Relaxed surfaces of CsCuO (Pnma)

Miller indices refer to the conventional cell with roughly a = 10.3 Å, b = 5.0 Å, c = 6.1 Å. A slab's termination, or an adsorbate's site, needn't be the most stable one. Unless it was free, the lattice is the bulk crystal's, which may come from another functional.

A (100) slab (8 Cs, 8 Cu and 8 O atoms), relaxed in r2SCAN+U:
24
Lattice="4.9584 0 0 0 5.9816 0 0 0 34.9784" pbc="T T F"
Cs 3.719 3.163 8.274
O 1.24 4.733 9.252
Cu 0.004 5.965 9.812
Cu 2.475 5.965 9.812
O 3.719 1.193 10.416
Cs 1.24 2.835 11.493
Cs 3.719 5.88 13.278
O 1.24 4.169 14.255
Cu 2.48 3.005 14.935
Cu 4.958 3.005 14.935
O 3.719 1.838 15.611
Cs 1.24 0.12 16.56
Cs 3.719 3.111 18.419
O 1.24 4.829 19.367
Cu 0.001 0.014 20.043
Cu 2.479 0.014 20.043
O 3.719 1.179 20.723
Cs 1.24 2.889 21.701
Cs 3.719 5.826 23.485
O 1.24 4.184 24.562
Cu 2.484 2.975 25.167
Cu 4.954 2.975 25.167
O 3.719 1.742 25.726
Cs 1.24 0.172 26.704

A (101) slab (12 Cs, 12 Cu and 12 O atoms), relaxed in r2SCAN+U:
36
Lattice="4.9584 0 0 0 11.8508 0 0 0 30.4085" pbc="T T F"
Cs 1.24 0.319 8.28
Cs 1.24 6.058 8.432
O 1.24 3.105 8.828
O 3.719 7.746 9.44
Cu 2.484 9.012 9.917
Cu 4.954 9.012 9.917
Cu 2.487 3.069 10.149
Cu 4.951 3.069 10.149
O 1.24 10.261 10.456
O 3.719 3.03 11.506
Cs 3.719 11.847 11.714
Cs 3.719 6.026 11.92
Cs 1.24 3.107 13.427
Cs 1.24 9.139 13.41
O 1.24 6.146 13.86
O 3.719 10.807 14.507
Cu 0 0.113 15.204
Cu 2.479 0.113 15.204
Cu 0 6.038 15.204
Cu 2.479 6.038 15.204
O 1.24 1.269 15.901
O 3.719 5.93 16.548
Cs 3.719 2.937 16.998
Cs 3.719 8.969 16.982
Cs 1.24 6.051 18.489
Cs 1.24 0.229 18.695
O 1.24 9.046 18.902
O 3.719 1.816 19.953
Cu 0.008 9.008 20.259
Cu 2.471 9.008 20.259
Cu 0.005 3.064 20.492
Cu 2.475 3.064 20.492
O 1.24 4.33 20.968
O 3.719 8.972 21.58
Cs 3.719 6.018 21.977
Cs 3.719 11.757 22.129

A (301) slab (16 Cs, 16 Cu and 16 O atoms), relaxed in r2SCAN+U:
48
Lattice="4.9584 0 0 0 20.6562 0 0 0 27.617" pbc="T T F"
O 1.24 20.03 8.807
Cs 1.24 17.464 9.143
Cs 1.24 7.263 9.212
Cs 3.719 13.428 9.247
Cs 3.719 3.465 9.473
Cu 0 10.354 9.539
Cu 2.479 10.354 9.539
O 1.24 11.712 9.539
O 3.719 9 9.584
Cu 2.485 0.201 9.812
Cu 4.953 0.201 9.812
O 3.719 1.025 10.914
O 1.24 4.748 10.917
Cu 0.001 5.358 12.129
Cu 2.478 5.358 12.129
O 3.719 14.31 12.064
Cu 2.481 15.661 12.062
Cu 4.956 15.661 12.062
O 1.24 17.01 12.087
Cs 1.24 12.328 12.377
Cs 1.24 1.961 12.454
Cs 3.719 19.026 12.475
Cs 3.719 8.851 12.562
O 3.719 5.944 13.339
O 1.24 9.905 14.278
Cs 1.24 6.998 15.055
Cs 1.24 17.479 15.142
Cs 3.719 3.52 15.24
Cs 3.719 13.888 15.162
Cu 2.48 10.491 15.488
Cu 4.958 10.491 15.488
O 3.719 19.495 15.53
Cu 0.002 0.187 15.554
Cu 2.477 0.187 15.554
O 1.24 1.539 15.553
O 3.719 11.1 16.7
O 1.24 14.824 16.703
Cu 0.005 15.647 17.805
Cu 2.474 15.647 17.805
O 1.24 6.849 18.033
O 3.719 4.137 18.078
Cu 0 5.494 18.078
Cu 2.479 5.494 18.078
Cs 1.24 12.383 18.144
Cs 1.24 2.421 18.37
Cs 3.719 8.585 18.405
Cs 3.719 19.041 18.474
O 3.719 16.474 18.81

A (201) slab (12 Cs, 12 Cu and 12 O atoms), relaxed in r2SCAN+U with the first 14 atoms held:
36
Lattice="4.9584 0 0 0 15.7411 0 0 0 28.0175" pbc="T T F"
O 1.24 2.015 12.078
Cs 3.719 11.292 12.052
Cs 1.24 14.775 12.581
Cu 0 2.443 13.356
Cu 2.479 2.443 13.356
Cs 3.719 5.852 14.131
O 3.719 2.871 14.634
Cs 1.24 9.335 14.659
O 3.719 11.257 15.075
Cu 0 12.586 15.3
Cu 2.479 12.586 15.3
O 1.24 13.916 15.524
Cs 3.719 0.097 15.94
O 1.24 6.561 15.965
Cs 1.24 10.093 8.675
O 1.24 12.7 8.656
Cu 2.484 13.488 9.692
Cu 4.953 13.488 9.692
Cs 3.719 1.134 10.269
Cs 1.24 4.862 10.847
O 3.719 14.2 10.873
O 3.719 6.624 11.226
Cu 2.486 7.976 11.393
Cu 4.951 7.976 11.393
O 1.24 9.307 11.588
Cs 1.24 3.621 16.441
Cu 0.007 7.032 17.23
Cu 2.472 7.032 17.23
Cs 3.719 10.201 17.929
O 3.719 7.504 18.464
Cs 1.24 14.333 18.637
O 3.719 0.281 18.844
Cu 2.483 1.627 19.119
Cu 4.955 1.627 19.119
O 1.24 2.961 19.32
Cs 3.719 4.79 19.863
